Relaxed structures from a DFT study of interstitial O in a stack of amorphous HfO2 between W(110) electrodes

They can include metastable forms and reference structures, such as a clean host or a free molecule. Learned potentials proposed many of the starting structures, and made any amorphous part.

A periodic cell (Hf52O105W80), relaxed in r2SCAN:
237
Lattice="10.3903 0 0 -0.9665 10.9352 0 0.1414 0.2053 28.308" pbc="T T T"
W 7.915 0.407 0.139
W 2.588 1.813 0.127
W -0.076 2.592 0.14
W 4.95 3.865 0.084
W 7.408 5.826 0.117
W 1.827 10.056 0.103
W 5.203 1.139 0.178
W 4.467 9.372 0.158
W 3.498 5.601 2.233
W 0.84 6.281 2.178
W 8.592 6.957 2.234
W 5.91 7.622 2.226
W 0.57 9.012 2.19
W 8.332 9.662 2.248
W 3.982 0.125 2.331
W 1.326 0.804 2.292
W 9.052 1.476 2.284
W 6.423 2.179 2.299
W 3.76 2.874 2.297
W 1.081 3.544 2.277
W 8.82 4.213 2.286
W 6.153 4.888 2.25
W 3.229 8.3 2.263
W 5.679 10.353 2.307
W 7.863 0.454 4.518
W 5.192 1.147 4.534
W 2.53 1.833 4.53
W -0.112 2.502 4.522
W 7.618 3.188 4.518
W 4.961 3.874 4.527
W 2.295 4.566 4.498
W -0.359 5.238 4.496
W 7.37 5.92 4.472
W 4.713 6.6 4.487
W 2.035 7.302 4.491
W -0.612 7.975 4.476
W 7.128 8.649 4.477
W 4.459 9.335 4.496
W 1.791 10.03 4.519
W -0.851 10.709 4.515
W 8.84 4.202 6.707
W 0.846 6.288 6.718
W 8.557 6.949 6.698
W 5.914 7.619 6.678
W 3.225 8.302 6.741
W 8.318 9.701 6.746
W 5.673 10.358 6.702
W 3.958 0.124 6.755
W 1.322 0.826 6.799
W 9.049 1.5 6.793
W 6.434 2.139 6.785
W 3.757 2.854 6.799
W 1.13 3.533 6.772
W 6.194 4.865 6.758
W 3.498 5.591 6.766
W 0.594 9.014 6.768
W 5.19 1.027 8.927
W -0.306 5.276 8.86
W 7.375 5.854 8.875
W 4.792 6.51 8.925
W 9.657 7.891 8.889
W 7.061 8.69 8.883
W 4.479 9.294 8.874
W -0.032 2.65 8.99
W 4.97 3.738 8.992
W 2.316 4.74 8.968
W 1.744 10.123 9.034
W -0.841 10.772 8.953
W 7.819 0.411 9.075
W 7.655 3.217 9.147
W 1.976 7.419 9.072
W 2.556 1.786 9.16
O 3.74 7.703 10.188
O 4.087 5.059 10.297
O 4.334 2.175 10.455
O 8.206 8.431 10.606
O 1.115 2.327 10.824
O 1.717 8.968 10.771
O 7.997 0.412 11.128
O 7.61 2.993 11.151
O -0.761 10.889 11.24
Hf -0.276 8.871 11.415
Hf 9.387 1.871 11.551
Hf 0.419 5.299 11.642
Hf 3.757 9.25 11.649
Hf 6.051 1.722 11.74
Hf 5.35 5.791 11.907
Hf 6.894 9.38 12.027
Hf 1.915 0.95 12.247
O 2.284 5.411 12.232
O 5.513 7.929 12.153
O 7.217 5.605 12.257
O -0.07 7.076 12.385
O 5.108 10.569 12.383
O 5.432 3.701 12.549
O 9.731 3.778 12.522
O 2.587 10.709 12.577
O 2.995 8.082 13.144
O 8.726 8.83 13.088
O 7.531 1.918 13.325
O 0.066 1.448 13.396
O 2.42 2.541 13.389
Hf 7.62 4.005 13.455
O 0.464 10.188 13.566
O 5.053 1.556 13.791
O 4.54 5.695 13.932
O 7.058 10.301 13.863
Hf 2.434 6.247 14.034
O 0.436 5.396 14.106
Hf 4.205 3.296 14.296
Hf 9.542 7.22 14.338
Hf 2.254 9.525 14.311
Hf 0.618 3.392 14.394
Hf 8.997 10.578 14.438
Hf 6.555 0.546 14.647
O 8.142 5.823 14.744
O 1.147 7.749 14.793
O 9.007 3.43 14.972
O 6.204 3.876 15.061
O 2.494 4.42 15.103
O 4.17 10.008 15.16
O 9.075 8.881 15.624
Hf 5.449 6.11 15.802
O 3.464 7.206 15.833
O 6.124 8.041 15.919
O 8.624 0.323 15.991
O 0.816 0.74 16.075
O 3.458 2.17 16.085
O 1.737 9.622 16.304
O -0.345 6.558 16.419
O 6.338 1.446 16.526
O 0.469 3.633 16.521
Hf 9.027 4.859 16.471
O 4.507 4.512 16.71
Hf 4.304 8.804 16.852
O 7.011 5.327 17.033
Hf 1.309 7.606 16.968
Hf 7.585 9.163 16.97
Hf 2.641 0.669 17.122
Hf 6.19 3.364 17.171
Hf 2.521 3.993 17.224
Hf 9.738 1.439 17.276
O 8.367 3.026 17.574
O 2.029 5.895 17.805
O 5.826 9.785 17.794
O 3.387 10.603 17.8
O 5.08 6.848 17.98
O 1.875 2.297 18.16
O 7.838 7.761 18.32
O 8.458 10.543 18.288
O 2.98 8.216 18.437
Hf 6.009 0.607 18.457
O 5.114 2.402 18.64
O 0.443 8.247 18.62
O 8.985 5.425 18.756
Hf 6.699 6.131 18.998
O 3.462 4.354 19.14
O 2.198 0.138 19.161
O 9.886 1.751 19.392
O 6.728 4.111 19.381
Hf 3.371 6.384 19.462
Hf 9.416 7.374 19.63
Hf 8.912 3.612 19.671
Hf 2.611 9.745 19.744
O 7.427 1.011 19.817
O 0.642 3.865 19.932
Hf 1.571 1.944 20.165
O 4.178 10.896 20.218
Hf 8.176 10.861 20.314
Hf 4.848 3.626 20.419
O 5.158 5.936 20.457
O 9.116 9.083 20.692
O 7.534 6.895 20.788
O 3.426 2.119 20.991
O 3.929 8.292 21.047
O 2.329 5.984 21.073
O -0.237 6.534 21.257
O 6.527 9.68 21.331
O 0.575 0.434 21.366
O 9.009 4.303 21.479
O 1.634 9.479 21.496
Hf 6.47 0.618 21.703
O 6.163 2.607 21.726
Hf 0.87 4.865 21.694
Hf 5.771 7.775 21.761
O 8.534 1.141 22.096
O 1.288 2.817 22.24
O 4.228 4.078 22.418
Hf -0.229 9.353 22.402
O 4.671 0.216 22.747
Hf 8.528 5.939 22.684
Hf 10.248 1.493 23.031
O 6.472 6.15 23.008
Hf 3.111 9.241 22.988
Hf 3.49 2.174 23.127
O 9.247 7.79 23.273
Hf 5.989 4.081 23.453
O 4.965 8.493 23.498
O 0.024 5.305 23.621
O 7.957 4.079 23.725
O 9.167 10.527 23.759
O 1.164 8.792 23.865
O 2.095 0.967 24.118
O 5.3 2.284 24.302
O 10.179 2.536 24.724
O 2.842 3.492 24.726
O 2.153 6.479 24.847
Hf 0.249 7.084 24.819
O 6.36 10.859 24.9
O 3.147 9.673 24.973
O 8.638 6.147 25.097
O 5.488 4.832 25.236
Hf 9.154 4.161 25.431
Hf 1.158 10.167 25.608
Hf 3.498 5.326 25.666
Hf 5.012 9.196 25.651
Hf 8.228 10.145 25.68
Hf 6.438 1.508 25.815
Hf 1.568 2.339 25.844
O 7.039 8.477 25.802
Hf 6.728 6.438 25.88
O -0.475 8.816 25.875
O 4.735 7.121 26.006
O 7.693 3.028 26.14
O 0.459 0.388 26.188
O 2.896 0.858 26.695
O 0.501 4.125 26.689
O 4.48 10.947 26.785
O 0.49 6.873 26.995
W 7.763 3.334 28.239
W 4.772 6.894 28.248
W -0.513 8.288 28.172
W 2.523 4.661 28.291
W -0.238 5.431 28.289
W 2.171 7.481 28.273
W 7.233 8.804 28.272
W -0.749 11.039 28.278

A periodic cell (Hf52O105W80), relaxed in r2SCAN:
237
Lattice="10.3903 0 0 -0.9665 10.9352 0 0.1414 0.2053 28.308" pbc="T T T"
W 7.875 0.469 0.122
W 2.553 1.865 0.11
W -0.116 2.649 0.117
W 4.908 3.921 0.067
W 7.37 5.884 0.107
W 4.425 9.426 0.138
W 1.783 10.109 0.091
W 5.162 1.195 0.157
W 6.112 4.949 2.225
W 3.456 5.666 2.207
W 0.798 6.345 2.151
W 8.554 7.024 2.215
W 5.871 7.687 2.203
W 3.191 8.367 2.241
W 0.53 9.078 2.173
W 8.29 9.728 2.224
W 3.944 0.194 2.314
W 1.279 0.87 2.272
W 9.007 1.54 2.268
W 6.385 2.243 2.276
W 3.719 2.935 2.275
W 1.039 3.606 2.252
W 8.782 4.277 2.271
W 5.639 10.418 2.279
W 7.32 5.989 4.447
W 4.67 6.666 4.447
W -0.66 8.046 4.443
W 7.817 0.528 4.502
W 5.151 1.21 4.515
W 2.482 1.901 4.505
W -0.158 2.565 4.511
W 7.567 3.253 4.509
W 4.916 3.936 4.486
W 2.243 4.638 4.46
W -0.405 5.303 4.468
W 1.986 7.375 4.453
W 7.08 8.727 4.454
W 4.42 9.406 4.472
W 1.743 10.105 4.491
W -0.892 10.776 4.497
W 3.913 0.208 6.739
W 3.713 2.917 6.742
W 1.072 3.593 6.738
W 8.791 4.273 6.701
W 6.148 4.932 6.732
W 3.457 5.671 6.7
W 0.79 6.369 6.677
W 8.511 7.01 6.653
W 5.86 7.678 6.659
W 3.169 8.392 6.674
W 0.555 9.081 6.737
W 8.281 9.771 6.726
W 5.633 10.444 6.689
W 1.292 0.888 6.785
W 9.01 1.561 6.794
W 6.395 2.209 6.791
W 2.206 4.78 8.837
W 7.306 5.885 8.843
W 4.602 6.795 8.819
W 9.587 7.916 8.832
W 7.049 8.732 8.848
W 4.477 9.408 8.785
W 4.935 3.846 8.903
W 9.952 5.297 8.871
W -0.797 10.807 8.949
W 5.121 1.119 9.001
W -0.072 2.673 8.981
W 2.008 7.381 8.993
W 1.762 10.066 8.959
W 7.79 0.446 9.086
W 2.573 1.943 9.223
W 7.643 3.181 9.216
O 3.305 3.703 10.092
O 5.58 5.522 10.126
O 8.203 8.443 10.589
O 1.788 8.741 10.692
O 1.102 2.305 10.835
O 3.956 1.415 10.889
O 8.09 0.337 11.12
O 7.587 2.947 11.183
Hf -0.225 8.775 11.349
O -0.605 10.831 11.258
Hf 3.796 9.043 11.534
Hf 9.451 1.815 11.562
Hf 0.543 5.19 11.646
Hf 5.951 1.66 11.786
Hf 6.913 9.349 12.011
Hf 5.395 5.729 12.147
O 5.536 7.827 12.086
Hf 2.123 0.895 12.18
O 2.431 5.355 12.242
O -0.036 6.966 12.342
O 5.098 10.446 12.258
O 5.337 3.609 12.538
O 9.757 3.722 12.55
O 7.227 5.561 12.507
O 2.598 10.407 12.512
O 3.089 7.927 13.129
O 8.834 8.798 13.068
O 7.508 1.827 13.335
O 0.054 1.406 13.417
O 2.442 2.453 13.427
Hf 7.71 3.88 13.543
O 0.581 10.273 13.709
O 5.04 1.421 13.808
O 7.076 10.221 13.844
O 0.513 5.3 14.074
O 4.563 5.591 14.086
Hf 2.47 6.156 14.066
Hf 9.594 7.144 14.32
Hf 2.337 9.411 14.283
Hf 4.22 3.188 14.367
Hf 0.658 3.284 14.426
Hf 9.061 10.525 14.419
Hf 6.605 0.479 14.683
O 8.254 5.714 14.808
O 1.175 7.689 14.766
O 9.056 3.309 15.042
O 6.252 3.712 15.08
O 2.515 4.32 15.146
O 4.221 9.942 15.161
O 9.09 8.803 15.616
Hf 5.435 6.09 15.921
O 3.456 7.171 15.881
O 6.127 8.006 15.932
O 8.633 0.247 15.962
O 0.822 0.713 16.116
O 3.513 2.071 16.09
O 1.825 9.55 16.316
O -0.27 6.49 16.414
Hf 9.08 4.812 16.524
O 6.387 1.363 16.567
O 0.498 3.582 16.578
O 4.531 4.424 16.74
Hf 4.292 8.799 16.878
Hf 1.347 7.566 16.975
Hf 7.6 9.108 16.958
Hf 2.656 0.607 17.128
O 7.024 5.271 17.053
Hf 6.225 3.297 17.183
Hf 9.707 1.388 17.262
Hf 2.544 3.968 17.273
O 8.369 2.986 17.608
O 5.837 9.722 17.825
O 3.412 10.578 17.839
O 2.054 5.86 17.851
O 5.09 6.791 17.994
O 1.992 2.263 18.199
O 7.857 7.705 18.312
O 8.426 10.511 18.286
Hf 6.048 0.557 18.499
O 2.999 8.185 18.475
O 0.452 8.212 18.606
O 5.157 2.356 18.665
O 9.009 5.38 18.767
Hf 6.722 6.087 19.027
O 3.502 4.339 19.177
O 1.232 11.018 19.17
O 9.923 1.711 19.371
O 6.758 4.08 19.429
Hf 3.388 6.366 19.515
Hf 9.435 7.35 19.631
Hf 8.938 3.563 19.693
Hf 2.637 9.724 19.768
O 7.453 1.011 19.854
O 0.664 3.826 19.947
Hf 1.599 1.909 20.17
Hf 8.194 10.844 20.321
O 4.212 10.863 20.258
Hf 4.878 3.578 20.432
O 5.186 5.936 20.481
O 9.135 9.065 20.677
O 7.558 6.872 20.799
O 3.451 2.079 21.001
O 2.337 5.959 21.11
O 3.934 8.264 21.061
O -0.222 6.51 21.257
O 6.555 9.663 21.345
O 0.59 0.415 21.374
O 9.039 4.275 21.493
O 1.643 9.46 21.509
Hf 0.874 4.838 21.714
Hf 6.495 0.596 21.75
O 6.179 2.579 21.767
Hf 5.782 7.766 21.775
O 8.562 1.133 22.107
O 1.321 2.799 22.251
O 4.235 4.063 22.41
Hf -0.225 9.345 22.399
Hf 8.53 5.929 22.678
O 4.675 0.208 22.775
Hf 10.276 1.483 23.045
O 6.473 6.161 23.022
Hf 3.107 9.233 23.009
Hf 3.488 2.17 23.134
O 9.246 7.783 23.261
Hf 5.98 4.085 23.467
O 4.966 8.503 23.504
O 0.017 5.301 23.634
O 7.947 4.093 23.721
O 9.164 10.514 23.756
O 1.147 8.803 23.877
O 2.072 0.975 24.117
O 5.281 2.3 24.319
O 10.161 2.558 24.717
O 2.827 3.509 24.719
O 2.139 6.5 24.824
Hf 0.233 7.096 24.815
O 6.341 10.88 24.861
O 3.123 9.671 24.986
O 8.625 6.164 25.095
O 5.465 4.856 25.235
Hf 9.146 4.181 25.43
Hf 1.13 10.184 25.61
Hf 3.478 5.349 25.654
Hf 4.998 9.224 25.651
Hf 8.206 10.169 25.664
Hf 6.44 1.525 25.81
Hf 1.548 2.365 25.837
O 7.021 8.504 25.797
Hf 6.709 6.46 25.868
O -0.509 8.836 25.874
O 4.716 7.149 25.996
O 7.651 3.085 26.128
O 0.43 0.415 26.173
O 2.863 0.887 26.688
O 0.504 4.188 26.682
O 4.446 10.99 26.762
O 0.474 6.92 26.987
W -0.549 8.343 28.147
W 7.726 3.394 28.217
W 4.732 6.946 28.222
W 2.47 4.706 28.261
W -0.281 5.485 28.274
W 2.134 7.54 28.255
W 7.191 8.861 28.254
W -0.79 11.096 28.261

A periodic cell (Hf52O105W80), relaxed in r2SCAN:
237
Lattice="10.3903 0 0 -0.9665 10.9352 0 0.1414 0.2053 28.308" pbc="T T T"
W 7.898 0.402 0.146
W 2.568 1.801 0.131
W -0.097 2.584 0.136
W 4.927 3.857 0.085
W 7.388 5.818 0.122
W 1.805 10.045 0.106
W 5.182 1.132 0.179
W 4.444 9.361 0.157
W 6.127 4.879 2.247
W 3.471 5.588 2.232
W 0.813 6.268 2.177
W 8.569 6.945 2.238
W 5.887 7.611 2.227
W 0.546 8.999 2.191
W 3.958 0.115 2.332
W 1.301 0.792 2.294
W 9.028 1.462 2.288
W 6.4 2.168 2.296
W 3.736 2.861 2.3
W 1.056 3.531 2.277
W 8.796 4.199 2.29
W 3.207 8.288 2.264
W 8.31 9.649 2.25
W 5.657 10.341 2.304
W 7.841 0.445 4.52
W 5.171 1.133 4.539
W 2.5 1.826 4.529
W -0.138 2.487 4.531
W 7.591 3.181 4.519
W 4.934 3.861 4.525
W 2.265 4.556 4.498
W -0.385 5.223 4.5
W 7.342 5.907 4.473
W 4.686 6.585 4.484
W 2.011 7.287 4.488
W -0.638 7.961 4.481
W 7.1 8.637 4.484
W 4.435 9.325 4.491
W 1.764 10.02 4.517
W -0.877 10.694 4.521
W 3.926 0.129 6.741
W 8.803 4.187 6.714
W 0.818 6.263 6.724
W 8.532 6.929 6.689
W 5.871 7.596 6.673
W 3.181 8.289 6.723
W 5.659 10.339 6.711
W 1.3 0.801 6.806
W 9.016 1.483 6.806
W 6.408 2.131 6.79
W 3.725 2.854 6.799
W 1.096 3.514 6.772
W 6.154 4.867 6.772
W 3.463 5.578 6.765
W 0.566 8.993 6.769
W 8.294 9.69 6.771
W 4.431 9.365 8.793
W 5.163 1.104 8.912
W -0.37 5.247 8.866
W 7.314 5.865 8.873
W 4.638 6.589 8.932
W 9.65 7.872 8.89
W 7.085 8.54 8.885
W -0.058 2.611 8.98
W 4.949 3.769 9.007
W 2.279 4.738 8.979
W 1.79 10.077 9.031
W -0.838 10.757 8.964
W 7.784 0.439 9.136
W 1.969 7.404 9.087
W 2.533 1.781 9.15
W 7.628 3.195 9.169
O 5.896 9.506 10.199
O 4.055 5.072 10.298
O 4.291 2.168 10.476
O 8.306 8.484 10.62
O 1.832 8.769 10.746
O 1.121 2.333 10.814
O 8.044 0.457 11.181
O 7.62 3.006 11.177
O -0.72 10.895 11.261
Hf -0.194 8.879 11.412
Hf 9.423 1.899 11.576
Hf 0.443 5.317 11.626
Hf 3.849 9.19 11.57
Hf 6.053 1.728 11.761
Hf 5.362 5.792 11.887
Hf 6.932 9.376 12.088
Hf 1.962 0.961 12.228
O 2.301 5.403 12.237
O 7.231 5.609 12.243
O 5.536 7.901 12.196
O -0.057 7.082 12.377
O 5.121 10.566 12.438
O 5.435 3.699 12.547
O 9.752 3.804 12.519
O 2.604 10.642 12.453
O 3.041 8.073 13.094
O 8.806 8.863 13.106
O 0.088 1.472 13.403
O 7.527 1.933 13.352
O 2.444 2.552 13.381
Hf 7.631 4.022 13.451
O 0.535 10.253 13.599
O 5.04 1.548 13.798
O 4.559 5.69 13.928
O 7.097 10.301 13.9
Hf 2.463 6.256 14.026
O 0.459 5.416 14.109
Hf 4.218 3.307 14.292
Hf 9.575 7.233 14.339
Hf 2.325 9.527 14.267
Hf 0.638 3.414 14.385
Hf 9.053 10.6 14.461
Hf 6.572 0.551 14.644
O 8.155 5.848 14.739
O 1.186 7.771 14.767
O 9.024 3.459 14.961
O 6.219 3.891 15.06
O 2.513 4.427 15.099
O 4.202 10.006 15.16
O 9.112 8.893 15.639
Hf 5.47 6.115 15.792
O 3.493 7.214 15.82
O 6.149 8.045 15.922
O 8.659 0.346 16.007
O 0.839 0.731 16.078
O 3.465 2.185 16.1
O 1.784 9.628 16.277
O -0.316 6.568 16.408
O 6.348 1.455 16.524
O 0.484 3.64 16.51
Hf 9.043 4.874 16.463
O 4.525 4.523 16.715
Hf 4.326 8.807 16.854
O 7.029 5.337 17.032
Hf 1.333 7.623 16.954
Hf 7.608 9.18 16.968
Hf 2.659 0.662 17.117
Hf 6.206 3.373 17.169
Hf 2.533 3.986 17.218
Hf 9.776 1.455 17.291
O 8.391 3.035 17.57
O 2.051 5.902 17.784
O 5.846 9.798 17.79
O 3.405 10.604 17.804
O 5.093 6.86 17.981
O 1.847 2.288 18.147
O 7.851 7.773 18.32
O 8.483 10.552 18.297
O 2.993 8.219 18.434
Hf 6.022 0.615 18.455
O 5.128 2.411 18.641
O 0.458 8.252 18.609
O 9.001 5.438 18.753
Hf 6.71 6.142 18.995
O 3.457 4.344 19.138
O 2.218 0.144 19.16
O 9.888 1.761 19.411
O 6.742 4.118 19.378
Hf 3.376 6.379 19.448
Hf 9.431 7.383 19.623
Hf 8.921 3.624 19.669
Hf 2.626 9.745 19.746
O 7.434 1.013 19.823
O 0.652 3.875 19.93
Hf 1.579 1.947 20.162
O 4.189 10.902 20.218
Hf 8.182 10.865 20.317
Hf 4.857 3.632 20.416
O 5.161 5.93 20.45
O 9.121 9.086 20.691
O 7.538 6.899 20.788
O 3.432 2.123 20.99
O 3.937 8.3 21.049
O 2.334 5.992 21.062
O -0.231 6.545 21.259
O 6.532 9.682 21.34
O 0.585 0.436 21.368
O 9.018 4.31 21.478
O 1.638 9.478 21.495
Hf 6.475 0.621 21.704
O 6.167 2.613 21.726
Hf 0.876 4.874 21.691
Hf 5.775 7.778 21.763
O 8.539 1.145 22.104
O 1.294 2.822 22.241
O 4.228 4.08 22.419
Hf -0.226 9.349 22.401
O 4.672 0.217 22.746
Hf 8.53 5.942 22.682
Hf 10.257 1.493 23.032
O 6.474 6.149 23.007
Hf 3.112 9.243 22.988
Hf 3.486 2.178 23.124
O 9.242 7.792 23.277
Hf 5.991 4.08 23.451
O 4.965 8.491 23.503
O 0.024 5.309 23.62
O 7.96 4.081 23.727
O 9.169 10.524 23.758
O 1.164 8.786 23.865
O 2.091 0.968 24.119
O 5.297 2.284 24.302
O 10.179 2.539 24.726
O 2.838 3.49 24.729
Hf 0.243 7.08 24.82
O 2.147 6.477 24.858
O 6.355 10.854 24.904
O 3.143 9.675 24.974
O 8.636 6.144 25.105
O 5.483 4.83 25.233
Hf 9.149 4.155 25.436
Hf 1.149 10.162 25.608
Hf 3.494 5.321 25.668
Hf 5.005 9.191 25.652
Hf 8.224 10.139 25.673
Hf 6.428 1.504 25.816
Hf 1.565 2.334 25.844
O 7.033 8.475 25.819
Hf 6.722 6.431 25.883
O -0.483 8.81 25.874
O 4.729 7.117 26.007
O 7.679 3.026 26.138
O 0.449 0.383 26.188
O 2.884 0.85 26.699
O 0.504 4.127 26.702
O 4.472 10.942 26.789
O 0.474 6.866 27.001
W 7.747 3.324 28.241
W 4.751 6.884 28.245
W -0.532 8.28 28.175
W 2.496 4.648 28.285
W -0.259 5.425 28.293
W 2.153 7.473 28.273
W 7.215 8.795 28.27
W -0.768 11.029 28.28

A periodic cell (Hf52O104W80), relaxed in r2SCAN:
236
Lattice="10.3903 0 0 -0.9665 10.9352 0 0.1414 0.2053 28.308" pbc="T T T"
W 7.908 0.429 0.149
W 2.584 1.835 0.132
W -0.081 2.612 0.146
W 4.943 3.888 0.094
W 7.404 5.845 0.126
W 1.818 10.078 0.109
W 5.195 1.16 0.184
W 4.458 9.391 0.161
W 3.49 5.623 2.245
W 0.831 6.304 2.186
W 8.586 6.978 2.244
W 5.902 7.645 2.233
W 0.564 9.033 2.198
W 3.975 0.149 2.337
W 1.318 0.826 2.299
W 9.045 1.498 2.293
W 6.417 2.203 2.304
W 3.753 2.896 2.307
W 1.073 3.567 2.285
W 8.814 4.234 2.297
W 6.144 4.913 2.26
W 3.223 8.322 2.271
W 8.326 9.682 2.254
W 5.672 10.376 2.311
W 7.858 0.481 4.523
W 5.186 1.172 4.543
W 2.521 1.86 4.537
W -0.118 2.524 4.535
W 7.608 3.217 4.529
W 4.952 3.899 4.537
W 2.286 4.591 4.51
W -0.367 5.261 4.509
W 7.36 5.945 4.483
W 4.704 6.622 4.499
W 2.029 7.324 4.501
W -0.619 7.997 4.485
W 7.118 8.673 4.486
W 4.453 9.358 4.502
W 1.783 10.055 4.525
W -0.857 10.733 4.524
W 8.826 4.227 6.72
W 0.839 6.306 6.731
W 8.542 6.972 6.705
W 5.9 7.639 6.692
W 3.215 8.331 6.747
W 5.673 10.38 6.704
W 3.95 0.163 6.752
W 1.321 0.844 6.813
W 9.047 1.522 6.805
W 6.429 2.17 6.795
W 3.748 2.888 6.812
W 1.12 3.554 6.783
W 6.172 4.903 6.792
W 3.488 5.621 6.783
W 0.591 9.036 6.772
W 8.316 9.723 6.753
W 4.504 9.369 8.828
W 5.2 1.087 8.913
W -0.34 5.281 8.868
W 7.339 5.882 8.893
W 9.633 7.903 8.885
W 7.048 8.694 8.898
W -0.029 2.66 9
W 4.966 3.797 9.012
W 2.311 4.773 8.992
W 4.687 6.637 8.983
W 1.795 10.102 9.034
W -0.826 10.773 8.966
W 7.831 0.427 9.082
W 1.974 7.426 9.072
W 2.558 1.8 9.161
W 7.647 3.237 9.168
O 4.066 5.087 10.319
O 4.324 2.17 10.469
O 8.213 8.435 10.616
O 1.782 8.784 10.742
O 1.122 2.316 10.827
O 8.008 0.39 11.134
O 7.611 2.966 11.162
O -0.74 10.868 11.243
Hf -0.248 8.843 11.404
Hf 3.792 9.137 11.548
Hf 9.398 1.849 11.555
Hf 0.397 5.269 11.639
Hf 6.05 1.675 11.743
Hf 5.387 5.755 11.894
Hf 6.891 9.353 12.032
O 5.504 7.875 12.144
Hf 1.939 0.922 12.233
O 2.255 5.342 12.236
O 7.256 5.575 12.257
O 5.092 10.5 12.323
O -0.074 7.051 12.381
O 9.728 3.747 12.531
O 2.583 10.62 12.476
O 5.454 3.664 12.553
O 3.009 8.018 13.095
O 8.754 8.826 13.083
O 7.531 1.878 13.327
O 0.074 1.426 13.394
O 2.436 2.502 13.391
Hf 7.624 3.971 13.456
O 0.498 10.19 13.584
O 5.051 1.503 13.777
O 4.546 5.654 13.925
O 7.053 10.268 13.863
Hf 2.439 6.211 14.017
O 0.429 5.371 14.116
Hf 4.213 3.26 14.29
Hf 9.551 7.199 14.336
Hf 2.301 9.486 14.256
Hf 0.623 3.367 14.39
Hf 9.011 10.557 14.429
Hf 6.571 0.53 14.663
O 8.145 5.801 14.744
O 1.163 7.728 14.77
O 9.011 3.4 14.977
O 6.21 3.834 15.064
O 2.5 4.387 15.095
O 4.193 9.981 15.139
O 9.084 8.864 15.623
Hf 5.447 6.095 15.793
O 3.477 7.187 15.818
O 6.129 8.023 15.914
O 8.629 0.311 15.976
O 0.82 0.717 16.075
O 3.475 2.146 16.083
O 1.781 9.599 16.269
O -0.337 6.544 16.41
O 6.347 1.428 16.533
O 0.473 3.609 16.521
Hf 9.031 4.845 16.465
O 4.512 4.499 16.712
Hf 4.301 8.792 16.843
Hf 1.317 7.597 16.949
O 7.012 5.314 17.029
Hf 7.586 9.15 16.961
Hf 2.647 0.643 17.108
Hf 6.194 3.352 17.171
Hf 2.527 3.976 17.218
Hf 9.739 1.431 17.265
O 8.369 3.018 17.574
O 2.035 5.882 17.789
O 5.825 9.774 17.781
O 3.392 10.59 17.801
O 5.08 6.84 17.976
O 1.891 2.279 18.154
O 7.838 7.752 18.315
O 8.448 10.538 18.28
O 2.978 8.204 18.432
Hf 6.013 0.593 18.46
O 5.122 2.391 18.643
O 0.439 8.238 18.596
O 8.99 5.418 18.751
Hf 6.699 6.124 18.993
O 3.462 4.34 19.137
O 1.234 11.057 19.154
O 9.892 1.743 19.382
O 6.733 4.104 19.382
Hf 3.372 6.37 19.451
Hf 9.419 7.371 19.62
Hf 8.919 3.606 19.667
Hf 2.617 9.734 19.743
O 7.429 1.008 19.819
O 0.647 3.856 19.929
Hf 1.579 1.935 20.156
O 4.182 10.887 20.221
Hf 8.18 10.858 20.308
Hf 4.853 3.619 20.416
O 5.157 5.929 20.451
O 9.122 9.082 20.684
O 7.535 6.892 20.783
O 3.429 2.113 20.99
O 3.93 8.291 21.049
O 2.327 5.98 21.062
O -0.237 6.532 21.251
O 6.533 9.678 21.331
O 0.578 0.434 21.364
O 9.016 4.299 21.476
O 1.636 9.477 21.496
Hf 6.474 0.618 21.705
O 6.163 2.605 21.73
Hf 0.869 4.862 21.69
Hf 5.77 7.777 21.76
O 8.538 1.142 22.093
O 1.295 2.816 22.241
O 4.226 4.077 22.415
Hf -0.228 9.356 22.399
Hf 8.528 5.941 22.675
O 4.672 0.222 22.751
Hf 10.252 1.496 23.029
O 6.471 6.154 23.003
Hf 3.111 9.247 22.991
Hf 3.487 2.179 23.127
O 9.248 7.792 23.268
Hf 5.984 4.091 23.455
O 4.965 8.501 23.499
O 0.022 5.311 23.62
O 7.953 4.085 23.721
O 9.169 10.53 23.76
O 1.161 8.801 23.867
O 2.094 0.975 24.124
O 5.295 2.295 24.308
O 10.175 2.544 24.72
O 2.839 3.503 24.73
Hf 0.243 7.093 24.819
O 2.147 6.488 24.852
O 6.358 10.874 24.904
O 3.143 9.681 24.978
O 8.633 6.155 25.098
O 5.485 4.847 25.237
Hf 9.149 4.168 25.425
Hf 1.153 10.181 25.609
Hf 3.494 5.336 25.67
Hf 5.01 9.209 25.656
Hf 8.225 10.156 25.682
Hf 6.434 1.522 25.819
Hf 1.562 2.354 25.846
O 7.035 8.49 25.802
Hf 6.726 6.45 25.887
O -0.478 8.827 25.877
O 4.732 7.135 26.012
O 7.691 3.039 26.148
O 0.453 0.4 26.192
O 2.888 0.873 26.701
O 0.485 4.136 26.691
O 4.474 10.964 26.789
O 0.485 6.888 27
W -0.518 8.305 28.176
W 7.755 3.356 28.251
W 2.519 4.684 28.3
W -0.245 5.451 28.293
W 4.765 6.917 28.252
W 2.166 7.502 28.281
W 7.229 8.825 28.282
W -0.756 11.059 28.284
